Relaxed structures from a DFT study of Ba on Ge's site in GeSi3 (P-4m2)

They can include metastable forms and reference structures, such as a clean host or a free molecule. Learned potentials proposed many of the starting structures, and made any amorphous part.

A periodic cell (BaGe11Si36, charge -2), relaxed in r2SCAN:
48
Lattice="-3.8855 -7.7711 -5.4926 3.8855 -7.7711 5.4926 -7.7711 3.8855 5.4926" pbc="T T T"
Ba -3.846 -7.781 -4.513
Si -5.891 -5.811 -2.701
Si -2.016 -11.713 -1.502
Si -1.909 -7.747 -1.451
Si -2.001 -3.818 -1.472
Si -5.841 -7.782 -1.414
Si -5.831 -3.854 -1.422
Ge -3.859 -7.774 -0.052
Ge -7.819 -3.86 -0.093
Ge -3.892 -3.891 -0.005
Si -0.003 -9.785 1.251
Si -3.87 -9.72 1.336
Si -7.761 -5.8 1.327
Si -0.005 -5.751 1.264
Si -7.765 -1.935 1.324
Si -3.868 -1.917 1.341
Si -3.877 -5.841 1.372
Si 0.032 -12.539 2.13
Si 0.062 -3.001 2.152
Si -5.806 -9.723 2.654
Si -1.913 -9.734 2.663
Si -5.831 -5.827 2.695
Si -1.913 -5.842 2.678
Si -5.816 -1.919 2.677
Si -9.596 -5.836 2.796
Si -1.999 -1.997 2.8
Si -9.602 -1.886 2.778
Si -5.908 -11.643 3.98
Si -5.845 -7.796 4.002
Si -1.927 -7.79 4.007
Si 2.059 -7.789 3.982
Si -5.825 -3.872 4.014
Si -5.836 0.041 4.003
Si -1.97 -3.946 4.086
Ge 0.063 -7.788 5.35
Ge -7.815 -7.891 5.363
Ge -3.896 -7.772 5.407
Ge -7.748 -3.875 5.438
Ge -7.802 0.142 5.382
Ge -3.919 -3.921 5.476
Ge -0.006 -3.908 5.467
Ge -3.926 -0.001 5.455
Si 0.018 -5.873 6.815
Si -3.902 -1.95 6.842
Si -3.906 -5.867 6.853
Si -5.881 -5.811 8.139
Si -5.872 -1.984 8.148
Si -1.912 -5.806 8.152

A periodic cell (BaGe11Si36), relaxed in r2SCAN:
48
Lattice="-3.8855 -7.7711 -5.4926 3.8855 -7.7711 5.4926 -7.7711 3.8855 5.4926" pbc="T T T"
Si -5.859 -5.767 -2.747
Si -1.997 -5.716 -2.72
Si -1.9 -9.669 -2.639
Si -1.969 -11.657 -1.384
Si -5.861 -7.691 -1.396
Si -1.959 -7.667 -1.409
Si -5.825 -3.821 -1.429
Si -1.974 -3.79 -1.386
Ge -0.05 -11.707 0.048
Ge -0.025 -7.795 -0.008
Ge -3.897 -7.742 -0.03
Ba -10.898 -4.61 -0.042
Ge -0.054 -3.96 0.025
Ge -3.9 -3.876 0.006
Ge -7.695 -3.815 0.029
Si -3.946 -1.917 1.348
Si -0.047 -13.634 1.442
Si -3.924 -9.678 1.389
Si -0.032 -9.73 1.374
Si -0.059 -5.882 1.411
Si -7.806 -5.803 1.395
Si -3.933 -5.818 1.388
Si -7.845 -1.871 1.415
Si -0.064 -2.724 2.096
Si -1.97 -9.652 2.727
Si -5.891 -9.573 2.693
Si 1.881 -9.633 2.746
Si -2.004 -5.801 2.745
Si 1.869 -5.797 2.74
Si -5.875 -1.893 2.733
Si -5.869 -5.781 2.754
Si -2.092 -1.881 2.811
Si -4.921 -11.578 3.361
Si -5.894 -7.711 4.118
Si -1.974 -7.736 4.074
Si 1.985 -7.698 4.074
Si -2.013 -3.859 4.102
Si -5.861 -3.834 4.076
Si -5.859 0.039 4.097
Ge 0.017 -7.781 5.404
Ge -3.916 -7.735 5.48
Ge -3.943 -3.871 5.517
Ge -0.047 -3.878 5.501
Ge -3.917 0.025 5.498
Si 0.02 -5.873 6.828
Si -3.95 -5.811 6.894
Si -3.967 -1.916 6.885
Si -1.92 -5.867 8.116

A periodic cell (BaGe11Si36, atomic moments summing to 0.9 μB), relaxed in r2SCAN:
48
Lattice="-3.8855 -7.7711 -5.4926 3.8855 -7.7711 5.4926 -7.7711 3.8855 5.4926" pbc="T T T"
Si -5.904 -5.779 -2.721
Si -1.976 -5.77 -2.739
Si -1.905 -9.722 -2.649
Si -2.002 -11.68 -1.395
Si -5.85 -7.711 -1.392
Si -1.956 -7.719 -1.427
Si -5.811 -3.831 -1.412
Si -1.978 -3.815 -1.406
Ge -0.066 -11.668 -0.004
Ge -0.022 -7.784 -0.011
Ge -7.796 -7.75 0.007
Ge -3.882 -7.722 -0.028
Ge -3.887 -3.857 0.009
Ge -0.038 -3.929 -0.038
Ge -7.691 -3.831 0.03
Ba -10.928 -4.525 0.083
Si -3.922 -9.656 1.38
Si -0.035 -9.719 1.379
Si -7.795 -5.81 1.405
Si -3.912 -5.801 1.389
Si -0.043 -5.844 1.381
Si -7.821 -1.874 1.399
Si -3.927 -1.892 1.354
Si -0.08 -13.458 1.5
Si -0.068 -2.857 2.108
Si -1.974 -9.667 2.727
Si 1.882 -9.655 2.749
Si -5.883 -9.592 2.692
Si -1.976 -5.799 2.74
Si 1.87 -5.827 2.735
Si -5.859 -1.906 2.727
Si -5.852 -5.787 2.751
Si -2.066 -1.883 2.792
Si -4.942 -11.596 3.387
Si -5.885 -7.724 4.106
Si -1.975 -7.737 4.07
Si 1.967 -7.716 4.09
Si -2.01 -3.852 4.088
Si -5.858 -3.845 4.078
Si -5.84 0.031 4.074
Ge 0.008 -7.752 5.411
Ge -3.923 -7.736 5.47
Ge -3.937 -3.877 5.514
Ge -0.063 -3.849 5.499
Si -0.021 -5.83 6.841
Si -3.962 -5.814 6.893
Si -3.963 -1.925 6.889
Si -1.956 -5.866 8.136

A periodic cell (BaGe11Si36, charge +2), relaxed in r2SCAN:
48
Lattice="-3.8855 -7.7711 -5.4926 3.8855 -7.7711 5.4926 -7.7711 3.8855 5.4926" pbc="T T T"
Si -1.978 -5.817 -2.778
Si -1.898 -9.75 -2.661
Si -5.908 -5.822 -2.72
Si -1.992 -11.704 -1.393
Si -5.851 -7.748 -1.381
Si -1.964 -7.746 -1.428
Si -5.747 -3.844 -1.429
Si -1.976 -3.846 -1.398
Ge -0.04 -11.649 -0.041
Ge -3.884 -7.723 -0.043
Ge -0.04 -3.959 -0.014
Ge -7.651 -3.867 -0.042
Ge -3.866 -3.871 0.015
Ba -10.84 -4.501 0.109
Si -0.014 -9.699 1.403
Si -3.897 -9.648 1.355
Si -0.044 -5.887 1.422
Si -7.801 -5.835 1.369
Si -3.922 -5.814 1.386
Si -7.824 -1.9 1.36
Si -3.945 -1.904 1.362
Si -0.107 -13.377 1.517
Si -0.087 -2.746 2.041
Si -5.866 -9.597 2.648
Si -1.963 -9.685 2.712
Si 1.893 -5.853 2.742
Si -5.866 -5.796 2.725
Si -1.995 -5.821 2.738
Si -5.885 -1.928 2.717
Si 1.909 -9.678 2.762
Si -2.099 -1.922 2.815
Si -5.019 -11.627 3.372
Si -5.865 -7.732 4.077
Si -1.974 -7.75 4.072
Si 1.973 -7.712 4.15
Si -5.859 -3.862 4.062
Si -2.02 -3.894 4.105
Si -5.851 0.002 4.096
Ge -0.011 -7.755 5.436
Ge -3.924 -7.755 5.455
Ge -7.788 -3.903 5.459
Ge -3.948 -3.891 5.501
Ge -0.055 -3.851 5.489
Ge -3.912 -0.011 5.491
Si -3.968 -5.827 6.873
Si -0.039 -5.806 6.877
Si -3.957 -1.951 6.878
Si -2.001 -5.901 8.149

A periodic cell (BaGe11Si36, charge -1, atomic moments summing to 0.4 μB), relaxed in r2SCAN:
48
Lattice="-3.8855 -7.7711 -5.4926 3.8855 -7.7711 5.4926 -7.7711 3.8855 5.4926" pbc="T T T"
Si -5.867 -5.748 -2.734
Si -2.003 -5.714 -2.724
Si -1.913 -9.688 -2.633
Si -1.973 -11.66 -1.377
Si -5.858 -7.681 -1.404
Si -1.96 -7.673 -1.425
Si -5.855 -3.812 -1.412
Si -1.981 -3.79 -1.399
Ge -0.031 -7.791 -0.011
Ge -7.798 -7.738 0.007
Ge -3.893 -7.732 -0.03
Ge -3.909 -3.857 0.003
Ge -0.046 -3.948 -0.022
Ge -0.056 -11.714 0.055
Ge -7.717 -3.821 0.067
Si -0.055 -13.634 1.443
Si -3.934 -9.669 1.391
Si -0.051 -9.732 1.364
Si -0.058 -5.856 1.388
Si -7.805 -5.805 1.421
Si -3.929 -5.807 1.386
Si -7.84 -1.868 1.427
Si -3.931 -1.896 1.351
Si -0.061 -2.868 2.14
Si -5.891 -9.597 2.71
Si -1.983 -9.648 2.728
Si 1.866 -9.642 2.73
Si -1.994 -5.788 2.738
Si 1.862 -5.794 2.732
Si -5.861 -1.9 2.732
Si -5.861 -5.792 2.765
Si -2.063 -1.862 2.786
Si -4.863 -11.59 3.359
Si 1.987 -7.712 4.047
Si -5.893 -7.729 4.124
Si -1.968 -7.724 4.064
Si -5.856 -3.841 4.083
Si -1.996 -3.838 4.084
Si -5.845 0.037 4.076
Ge 0.025 -7.764 5.394
Ge -3.91 -7.74 5.475
Ge -3.928 -3.868 5.515
Ge -0.051 -3.861 5.504
Ba -7.043 3.157 5.492
Si 0.01 -5.854 6.832
Si -3.953 -5.813 6.892
Si -3.965 -1.911 6.891
Si -1.929 -5.865 8.124

A periodic cell (BaGe11Si36, charge +1, atomic moments summing to 0.4 μB), relaxed in r2SCAN:
48
Lattice="-3.8855 -7.7711 -5.4926 3.8855 -7.7711 5.4926 -7.7711 3.8855 5.4926" pbc="T T T"
Si -5.865 -5.75 -2.663
Si -1.959 -11.668 -1.407
Si -5.747 -7.764 -1.426
Si -1.883 -7.765 -1.392
Si -5.867 -3.828 -1.324
Si -1.862 -3.843 -1.312
Ge -3.872 -11.66 0
Ge -7.707 -7.784 -0.041
Ge -3.817 -7.776 -0.016
Ge -7.834 -3.884 0.023
Ge -3.858 -3.883 -0.004
Si 0.04 -9.931 1.393
Si -3.822 -9.718 1.367
Si -7.716 -5.854 1.372
Si -3.836 -5.831 1.37
Si -7.755 -1.941 1.4
Si -3.841 -1.947 1.37
Si 0.079 -6.043 1.505
Si 0.113 -2.311 1.606
Si 0.057 -12.74 1.95
Si -5.734 -9.776 2.709
Si -1.909 -9.735 2.734
Si -5.774 -5.845 2.702
Si -1.923 -5.841 2.748
Si -5.79 -1.952 2.714
Si -9.598 -5.835 2.789
Si -1.906 -1.961 2.754
Si -9.599 -1.885 2.839
Si 1.038 -7.736 3.304
Si -5.765 -7.81 3.992
Si -5.784 -3.908 4.041
Si -5.867 -11.681 4.085
Si -2.042 -7.788 4.064
Si -1.92 -3.909 4.092
Si -5.765 -0.031 4.058
Ge -7.726 -7.906 5.304
Ge -3.931 -7.793 5.492
Ge -0.126 -7.765 5.455
Ge -7.692 -4.016 5.475
Ge -3.868 -3.909 5.469
Ge -7.672 -0.069 5.503
Ba 3.085 -7.436 5.695
Si -3.768 -1.955 6.837
Si -3.837 -5.851 6.865
Si 0.004 -5.832 6.885
Si -5.772 -5.892 8.178
Si -1.919 -5.831 8.245
Si -5.681 -1.863 8.173

A periodic cell (BaGe11Si36, charge +1, atomic moments summing to 0.4 μB), relaxed in r2SCAN:
48
Lattice="-3.8855 -7.7711 -5.4926 3.8855 -7.7711 5.4926 -7.7711 3.8855 5.4926" pbc="T T T"
Si -3.853 -5.953 -3.904
Si -1.901 -9.721 -2.677
Si -5.813 -5.824 -2.673
Si -1.928 -11.723 -1.42
Si -1.883 -7.755 -1.391
Si -1.935 -3.828 -1.375
Si -5.807 -7.759 -1.343
Si -5.787 -3.868 -1.343
Ge -3.849 -11.669 -0.018
Ge -7.752 -7.742 0.021
Ge -3.819 -7.733 -0.012
Ge -3.846 -3.874 0.048
Ge -7.708 -3.879 0.105
Si -0.013 -9.8 1.342
Si -3.797 -9.7 1.343
Si -0.027 -5.764 1.339
Si -3.86 -5.83 1.426
Si -7.752 -1.903 1.432
Si -3.843 -1.938 1.443
Si -7.767 -5.846 1.452
Si 0.016 -1.818 1.588
Si -5.745 -9.64 2.639
Si -1.902 -9.737 2.756
Si -5.814 -5.849 2.765
Si -1.913 -5.829 2.756
Si -9.65 -1.92 2.809
Si -5.806 -1.922 2.759
Si -1.939 -1.932 2.832
Si 0.839 -7.793 3.2
Si -4.963 -11.666 3.522
Si -5.804 -7.805 4.11
Si -1.845 -7.784 4.084
Si -5.813 -3.886 4.063
Si -1.917 -3.91 4.107
Si -5.805 0.03 4.105
Ge -3.828 -7.81 5.449
Ge -7.772 -7.99 5.473
Ge 0.112 -7.819 5.494
Ge -7.731 -3.888 5.477
Ge -3.871 -3.901 5.466
Ge -7.763 0.204 5.486
Si -3.859 -5.861 6.829
Si 0.108 -5.854 6.84
Si -3.87 -1.951 6.846
Si -5.856 -5.942 8.089
Si -1.848 -5.917 8.11
Si -5.868 -1.854 8.086
Ba -4.032 -3.915 9.885

A periodic cell (BaGe11Si36), relaxed in r2SCAN:
48
Lattice="-3.8855 -7.7711 -5.4926 3.8855 -7.7711 5.4926 -7.7711 3.8855 5.4926" pbc="T T T"
Si -3.892 -6.068 -3.883
Si -1.925 -9.694 -2.657
Si -5.838 -5.794 -2.64
Si -1.929 -5.761 -2.649
Si -1.955 -11.677 -1.382
Si -1.914 -7.725 -1.371
Si -5.827 -7.738 -1.33
Si -5.877 -3.85 -1.308
Si -1.971 -3.809 -1.316
Ge -0.035 -11.936 0.016
Ge -3.843 -7.751 0.015
Ge -7.786 -7.743 0.016
Ge -7.828 -3.895 0.116
Ge -3.911 -3.884 0.071
Ge -0.03 -3.804 0.095
Si -0.051 -9.912 1.336
Si -3.821 -9.719 1.392
Si -3.886 -5.844 1.444
Si -3.883 -1.948 1.446
Si -0.017 -6.015 1.529
Si -7.797 -5.855 1.468
Si -7.811 -1.936 1.468
Si -0.014 -1.929 1.6
Si -5.77 -9.647 2.672
Si -1.916 -9.719 2.786
Si -5.842 -5.849 2.787
Si -1.973 -5.839 2.825
Si -5.846 -1.925 2.78
Si -1.981 -1.914 2.845
Si -4.772 -11.683 3.343
Si 0.929 -7.723 3.276
Si -5.851 -7.81 4.123
Si -1.925 -7.787 4.141
Si -5.827 -3.888 4.085
Si -1.938 -3.885 4.13
Si -5.867 0.004 4.141
Ge -3.895 -7.837 5.494
Ge 0.065 -7.797 5.513
Ge -7.755 -3.997 5.489
Ge -3.892 -3.911 5.499
Ge 0.005 -3.91 5.517
Si -3.855 -1.934 6.849
Si -3.892 -5.88 6.866
Si 0.069 -5.851 6.904
Si -5.899 -5.909 8.12
Si -1.9 -5.937 8.154
Si -5.789 -1.823 8.156
Ba -3.88 -3.942 9.92

A periodic cell (BaGe23Si72, charge +2), relaxed in r2SCAN:
96
Lattice="7.7711 0 -10.9852 3.8855 11.6566 -5.4926 7.7711 3.8855 10.9852" pbc="T T T"
Si 9.712 7.76 -12.371
Si 13.585 11.633 -12.377
Si 9.714 11.678 -12.354
Ge 7.765 7.738 -10.979
Ge 11.662 7.744 -10.973
Ge 11.657 11.641 -10.971
Si 7.761 5.833 -9.557
Si 11.656 5.812 -9.569
Si 7.828 9.701 -9.601
Si 11.682 9.694 -9.583
Si 15.56 13.607 -9.556
Si 7.672 2.168 -9.482
Si 9.69 1.887 -8.28
Si 9.712 5.791 -8.243
Si 9.747 9.68 -8.245
Si 13.614 9.702 -8.236
Si 13.614 13.593 -8.231
Si 6.628 11.693 -7.556
Si 5.834 3.9 -6.892
Si 9.708 3.854 -6.909
Si 9.728 7.747 -6.903
Si 5.858 7.762 -6.879
Si 13.595 7.765 -6.896
Si 9.845 11.63 -6.919
Si 13.642 11.65 -6.901
Ge 7.779 3.858 -5.506
Ge 11.658 3.858 -5.495
Ge 7.798 7.728 -5.495
Ge 11.655 7.764 -5.498
Ge 7.93 11.639 -5.524
Ge 11.733 11.646 -5.481
Ge 15.558 11.646 -5.48
Ba 4.705 11.008 -5.379
Si 3.897 1.947 -4.085
Si 7.787 1.939 -4.085
Si 3.899 5.765 -4.056
Si 7.778 5.797 -4.086
Si 11.632 5.826 -4.11
Si 7.777 9.676 -4.103
Si 11.654 9.709 -4.094
Si 15.534 9.71 -4.079
Si 11.653 13.589 -4.085
Si 15.502 13.608 -4.111
Si 3.817 8.898 -3.466
Si 13.569 5.824 -2.758
Si 9.702 13.578 -2.756
Si 5.847 1.924 -2.747
Si 5.847 5.778 -2.737
Si 9.716 5.813 -2.746
Si 9.713 9.706 -2.743
Si 13.585 9.725 -2.746
Si 13.586 13.598 -2.737
Si 17.36 13.617 -2.678
Si 5.897 9.605 -2.629
Si 1.948 3.913 -1.384
Si 5.842 3.852 -1.39
Si 9.695 3.882 -1.397
Si 9.71 7.759 -1.402
Si 13.564 7.783 -1.429
Si 9.707 11.652 -1.403
Si 13.591 11.662 -1.394
Si 13.596 3.982 -1.344
Si 5.878 7.67 -1.321
Ge 3.891 3.882 -0.006
Ge 7.771 3.874 0.017
Ge 11.644 3.896 -0.007
Ge 11.648 7.771 -0.002
Ge 15.507 7.807 -0.05
Ge 7.778 11.655 0.005
Ge 11.646 11.656 0.003
Ge 15.532 15.536 0.009
Ge 7.818 7.734 0.054
Si 3.876 1.937 1.374
Si 7.774 5.801 1.441
Si 11.611 5.834 1.404
Si 7.775 9.713 1.408
Si 11.639 9.718 1.402
Si 11.627 13.612 1.4
Si 13.581 9.702 2.734
Si 13.617 13.523 2.656
Si 5.824 5.814 2.757
Si 9.705 5.824 2.774
Si 13.531 5.826 2.763
Si 9.71 9.725 2.752
Si 9.73 13.664 2.806
Si 5.817 3.868 4.083
Si 9.714 3.882 4.099
Si 9.705 7.781 4.096
Si 9.702 11.679 4.093
Ge 7.764 3.881 5.481
Ge 7.761 7.777 5.49
Ge 11.665 7.751 5.467
Ge 11.649 11.556 5.474
Si 7.724 5.83 6.872
Si 9.675 5.934 8.173
Si 9.711 9.712 8.233

A periodic cell (BaGe23Si72, charge -1, atomic moments summing to 0.5 μB), relaxed in r2SCAN:
96
Lattice="7.7711 0 -10.9852 3.8855 11.6566 -5.4926 7.7711 3.8855 10.9852" pbc="T T T"
Si 9.718 7.786 -12.41
Si 9.71 11.718 -12.39
Si 13.575 11.687 -12.405
Ge 7.786 7.724 -11.008
Ge 11.649 7.766 -10.976
Ge 11.647 11.658 -10.984
Ge 7.754 3.851 -10.938
Si 7.741 1.867 -9.626
Si 7.764 5.816 -9.582
Si 11.647 5.831 -9.567
Si 7.817 9.68 -9.645
Si 11.658 9.716 -9.578
Si 15.538 13.593 -9.593
Si 5.857 1.98 -8.262
Si 9.641 1.981 -8.251
Si 9.702 5.819 -8.235
Si 9.714 9.716 -8.248
Si 13.602 9.721 -8.244
Si 6.777 11.705 -7.597
Si 5.828 3.896 -6.906
Si 9.726 3.89 -6.878
Si 5.845 7.765 -6.907
Si 9.716 7.778 -6.914
Si 13.593 7.782 -6.901
Si 9.762 11.661 -6.898
Si 13.627 11.666 -6.897
Ge 7.769 3.889 -5.498
Ge 11.658 3.899 -5.474
Ge 7.783 7.757 -5.495
Ge 11.644 7.781 -5.506
Ba 4.613 10.899 -5.511
Ge 11.7 11.655 -5.494
Ge 15.558 11.662 -5.488
Ge 7.874 11.676 -5.45
Si 3.862 1.933 -4.081
Si 7.767 1.954 -4.087
Si 3.882 5.748 -4.083
Si 7.764 5.823 -4.078
Si 11.647 5.858 -4.09
Si 7.78 9.697 -4.079
Si 11.663 9.718 -4.091
Si 15.537 9.721 -4.082
Si 11.65 13.599 -4.087
Si 15.514 13.634 -4.121
Si 3.843 8.771 -3.394
Si 5.821 1.944 -2.75
Si 9.715 1.948 -2.747
Si 5.822 5.812 -2.743
Si 9.706 5.833 -2.746
Si 13.56 5.824 -2.741
Si 5.889 9.669 -2.653
Si 9.724 9.714 -2.737
Si 13.594 9.709 -2.737
Si 13.592 13.601 -2.747
Si 17.398 13.653 -2.717
Si 1.905 3.924 -1.37
Si 5.819 3.881 -1.396
Si 9.7 3.893 -1.396
Si 13.637 3.934 -1.382
Si 5.85 7.727 -1.351
Si 9.717 7.771 -1.392
Si 13.612 7.769 -1.395
Si 9.702 11.668 -1.403
Si 13.595 11.66 -1.402
Ge 3.87 3.892 -0.003
Ge 7.759 3.88 0
Ge 11.665 3.905 -0.046
Ge 7.796 7.744 0.039
Ge 11.664 7.769 0.001
Ge 7.747 11.656 -0.02
Ge 11.648 11.666 0.002
Ge 15.543 15.536 -0.008
Si 3.85 1.977 1.433
Si 7.782 5.81 1.429
Si 11.667 5.824 1.404
Si 7.769 9.72 1.399
Si 11.648 9.722 1.402
Si 11.627 13.619 1.409
Si 13.645 13.539 2.64
Si 5.817 1.952 2.745
Si 9.729 5.824 2.749
Si 9.707 9.726 2.746
Si 13.6 9.703 2.73
Si 5.828 5.827 2.751
Si 9.674 13.662 2.756
Si 5.825 3.892 4.102
Si 9.72 3.89 4.09
Si 9.712 7.777 4.086
Si 9.701 11.688 4.07
Ge 7.777 3.897 5.493
Ge 11.669 7.731 5.465
Ge 7.765 7.781 5.487
Ge 11.644 11.53 5.462
Si 7.723 5.846 6.895
Si 9.665 5.923 8.213
Si 9.715 9.714 8.233

A periodic cell (BaGe23Si72, charge +1, atomic moments summing to 0.4 μB), relaxed in r2SCAN:
96
Lattice="7.7711 0 -10.9852 3.8855 11.6566 -5.4926 7.7711 3.8855 10.9852" pbc="T T T"
Si 9.714 9.676 -13.716
Si 9.704 7.733 -12.372
Si 9.713 11.625 -12.365
Si 13.583 11.591 -12.37
Ge 7.782 3.937 -10.993
Ge 11.654 7.747 -10.982
Ge 7.761 11.636 -10.968
Ge 11.651 11.625 -10.968
Si 11.647 5.809 -9.573
Si 7.768 5.871 -9.572
Si 7.765 9.705 -9.574
Si 11.649 9.684 -9.57
Si 15.521 13.544 -9.596
Si 7.822 2.649 -8.991
Si 9.829 1.893 -8.161
Si 9.71 5.803 -8.232
Si 5.844 9.722 -8.226
Si 9.703 9.694 -8.24
Si 13.594 9.68 -8.232
Si 13.583 13.552 -8.238
Si 5.75 1.972 -8.126
Si 9.731 3.873 -6.858
Si 13.591 7.742 -6.889
Si 5.839 7.764 -6.912
Si 9.697 7.757 -6.904
Si 9.708 11.622 -6.874
Si 13.584 11.622 -6.888
Si 5.798 3.923 -6.829
Si 5.744 11.6 -6.833
Ge 7.774 3.858 -5.47
Ge 11.668 3.873 -5.455
Ge 7.765 7.745 -5.495
Ge 11.634 7.767 -5.516
Ge 7.738 11.617 -5.522
Ge 11.652 11.623 -5.482
Ge 15.522 11.615 -5.487
Ge 3.855 3.861 -5.445
Si 3.874 1.916 -4.064
Si 7.754 1.913 -4.076
Si 3.873 5.793 -4.059
Si 7.761 5.815 -4.083
Si 11.626 5.845 -4.095
Si 7.79 9.691 -4.099
Si 11.656 9.685 -4.079
Si 15.543 9.678 -4.08
Si 11.651 13.568 -4.083
Si 15.547 13.561 -4.094
Si 3.952 9.407 -3.912
Si 13.594 5.882 -2.807
Si 1.95 1.855 -2.715
Si 5.815 1.901 -2.731
Si 5.822 5.794 -2.734
Si 9.694 5.809 -2.737
Si 5.896 9.643 -2.701
Si 9.716 9.681 -2.745
Si 13.602 9.68 -2.743
Si 9.713 13.564 -2.74
Si 13.598 13.576 -2.747
Si 12.753 3.836 -2.061
Si 1.949 3.832 -1.411
Si 5.781 3.85 -1.399
Si 9.588 3.855 -1.422
Si 5.851 7.713 -1.357
Si 9.694 7.749 -1.393
Si 13.576 7.754 -1.364
Si 9.7 11.624 -1.401
Si 13.598 11.634 -1.408
Ge 3.859 3.864 0.014
Ge 7.693 3.851 0.017
Ge 11.491 3.856 -0.005
Ge 7.782 7.722 0.042
Ge 11.625 7.77 0.012
Ge 7.753 11.598 -0.009
Ge 11.651 11.64 -0.012
Ge 15.531 11.675 -0.001
Ba 14.726 4.288 0.178
Si 3.91 1.901 1.38
Si 7.765 5.786 1.431
Si 11.637 5.829 1.404
Si 7.766 9.681 1.422
Si 11.653 9.715 1.412
Si 11.691 13.578 1.397
Si 13.595 9.703 2.747
Si 9.725 13.468 2.686
Si 5.817 5.797 2.758
Si 9.706 5.786 2.77
Si 9.711 9.679 2.75
Si 5.814 3.856 4.094
Si 9.715 3.851 4.106
Si 9.716 7.746 4.099
Si 9.697 11.605 4.116
Ge 7.757 3.859 5.488
Ge 7.768 7.74 5.492
Ge 11.665 11.573 5.461
Si 7.8 5.8 6.897
Si 9.704 9.684 8.251

A periodic cell (BaGe23Si72, charge -2), relaxed in r2SCAN:
96
Lattice="7.7711 0 -10.9852 3.8855 11.6566 -5.4926 7.7711 3.8855 10.9852" pbc="T T T"
Ba 11.614 11.657 -15.423
Si 9.708 5.833 -13.723
Si 9.701 11.657 -12.372
Si 13.621 11.656 -12.369
Si 9.668 7.74 -12.335
Ge 11.642 7.773 -10.969
Ge 7.766 11.655 -10.973
Ge 11.658 11.661 -10.978
Ge 7.739 7.749 -10.939
Si 7.747 5.784 -9.584
Si 11.654 5.83 -9.569
Si 7.763 9.709 -9.599
Si 11.653 9.714 -9.569
Si 15.544 13.605 -9.592
Si 7.781 2.995 -8.837
Si 9.803 1.967 -8.176
Si 5.823 5.827 -8.229
Si 9.698 5.828 -8.249
Si 9.698 9.727 -8.245
Si 13.603 9.719 -8.235
Si 5.852 9.758 -8.248
Si 9.711 3.909 -6.88
Si 5.842 7.801 -6.935
Si 9.703 7.778 -6.915
Si 13.594 7.772 -6.896
Si 5.721 11.658 -6.897
Si 9.725 11.663 -6.894
Si 13.618 11.664 -6.889
Si 5.787 3.918 -6.846
Ge 7.736 11.658 -5.573
Ge 7.762 3.89 -5.481
Ge 11.652 3.918 -5.466
Ge 7.764 7.768 -5.496
Ge 11.638 7.782 -5.509
Ge 11.669 11.661 -5.495
Ge 15.563 11.656 -5.487
Ge 3.858 3.908 -5.445
Si 3.881 1.949 -4.105
Si 7.769 1.951 -4.075
Si 7.771 5.827 -4.072
Si 3.861 5.876 -4.095
Si 11.665 5.862 -4.088
Si 7.791 9.738 -4.122
Si 11.662 9.717 -4.092
Si 15.545 9.704 -4.088
Si 11.658 13.604 -4.088
Si 15.545 13.62 -4.109
Si 3.91 8.659 -3.338
Si 1.967 1.9 -2.757
Si 5.811 5.835 -2.757
Si 13.586 5.82 -2.764
Si 9.715 9.711 -2.751
Si 13.606 13.603 -2.751
Si 5.816 1.943 -2.748
Si 9.72 1.949 -2.744
Si 9.72 5.839 -2.742
Si 5.925 9.697 -2.687
Si 13.603 9.715 -2.746
Si 17.415 13.552 -2.664
Si 1.956 3.859 -1.446
Si 5.817 3.893 -1.412
Si 9.704 3.893 -1.395
Si 13.675 3.898 -1.445
Si 5.814 7.755 -1.39
Si 9.708 7.773 -1.386
Si 13.588 7.756 -1.427
Si 9.712 11.656 -1.41
Si 13.605 11.661 -1.403
Ge 11.694 3.888 -0.069
Ge 15.547 7.765 -0.075
Ge 3.873 3.888 -0.003
Ge 7.754 3.889 -0.003
Ge 7.766 7.742 0.031
Ge 11.662 7.777 0.005
Ge 7.783 11.652 0.013
Ge 11.657 11.665 -0.008
Si 3.9 1.919 1.373
Si 7.783 5.81 1.43
Si 11.651 5.81 1.384
Si 7.779 9.701 1.412
Si 11.659 9.725 1.407
Si 11.665 13.598 1.407
Si 5.824 1.946 2.743
Si 9.698 13.636 2.723
Si 5.828 5.822 2.755
Si 9.725 5.822 2.756
Si 13.52 5.875 2.827
Si 9.718 9.718 2.754
Si 5.82 3.885 4.103
Si 9.72 3.883 4.095
Si 9.721 7.77 4.096
Si 9.706 11.689 4.055
Ge 11.661 11.672 5.417
Ge 7.771 3.885 5.494
Ge 7.77 7.764 5.488
Si 7.778 5.83 6.9
